Relaxed surfaces of BaPdIn2Si (I4mm)

Miller indices refer to the conventional cell with roughly a = 4.6 Å, c = 11.6 Å. A slab's termination, or an adsorbate's site, needn't be the most stable one. Unless it was free, the lattice is the bulk crystal's, which may come from another functional.

A (112) slab (3 Ba, 6 In, 3 Pd and 3 Si atoms), relaxed in RPBE with the first 9 atoms held:
15
Lattice="6.7211 0 0 0 6.6544 0 0 0 22.7871" pbc="T T F"
Pd 3.952 0 7.038
In 1.696 1.637 7.26
Ba 5.005 3.327 7.342
In 1.696 5.018 7.26
Si 6.158 0 7.936
Pd 2.207 3.327 9.541
Ba 3.421 0 10.232
In 0.029 1.664 10.215
In 0.029 4.991 10.215
Si 4.359 3.327 10.684
Pd 0.628 0 12.46
In 5.117 1.666 13.143
In 5.117 4.989 13.143
Ba 1.844 3.327 13.202
Si 2.821 0 13.497

A (112) slab with H added as an adsorbate (3 Ba, 1 H, 6 In, 3 Pd and 3 Si atoms), relaxed in RPBE with the first 9 atoms held:
16
Lattice="0 6.6544 0 -6.7211 0 0 0 0 22.7871" pbc="T T F"
Pd -2.769 0 7.038
In -5.025 1.637 7.26
Ba -1.716 3.327 7.342
In -5.025 5.018 7.26
Si -0.563 0 7.936
Pd -4.514 3.327 9.541
Ba -3.301 0 10.232
In -6.692 1.664 10.215
In -6.692 4.991 10.215
Si -2.342 3.327 10.651
Pd -6.067 6.653 12.458
In -1.498 1.698 13.108
Ba -4.828 3.329 13.129
In -1.503 4.955 13.108
Si -3.824 0.004 13.477
H -3.686 0.008 15.001

A (112) slab with OH added as an adsorbate (3 Ba, 1 H, 6 In, 1 O, 3 Pd and 3 Si atoms), relaxed in RPBE with the first 9 atoms held:
17
Lattice="0 6.6544 0 -6.7211 0 0 0 0 22.7871" pbc="T T F"
Pd -2.769 0 7.038
In -5.025 1.637 7.26
Ba -1.716 3.327 7.342
In -5.025 5.018 7.26
Si -0.563 0 7.936
Pd -4.514 3.327 9.541
Ba -3.301 0 10.232
In -6.692 1.664 10.215
In -6.692 4.991 10.215
Si -2.345 3.293 10.666
Pd -6.106 0.025 12.426
In -1.506 4.938 13.036
In -1.518 1.69 13.203
Ba -4.817 3.356 13.182
Si -3.936 6.58 13.485
O -4.082 5.88 15.086
H -4.885 6.208 15.526

A (112) slab with OH added as an adsorbate (3 Ba, 1 H, 6 In, 1 O, 3 Pd and 3 Si atoms), relaxed in RPBE with the first 9 atoms held:
17
Lattice="0 6.6544 0 -6.7211 0 0 0 0 22.7871" pbc="T T F"
Pd -2.769 0 7.038
In -5.025 1.637 7.26
Ba -1.716 3.327 7.342
In -5.025 5.018 7.26
Si -0.563 0 7.936
Pd -4.514 3.327 9.541
Ba -3.301 0 10.232
In -6.692 1.664 10.215
In -6.692 4.991 10.215
Si -2.335 3.324 10.646
Pd -6.07 0.001 12.442
In -1.51 1.709 13.087
Ba -4.836 3.327 13.135
In -1.51 4.941 13.072
Si -3.905 6.65 13.518
O -4.017 6.604 15.24
H -3.158 6.592 15.694
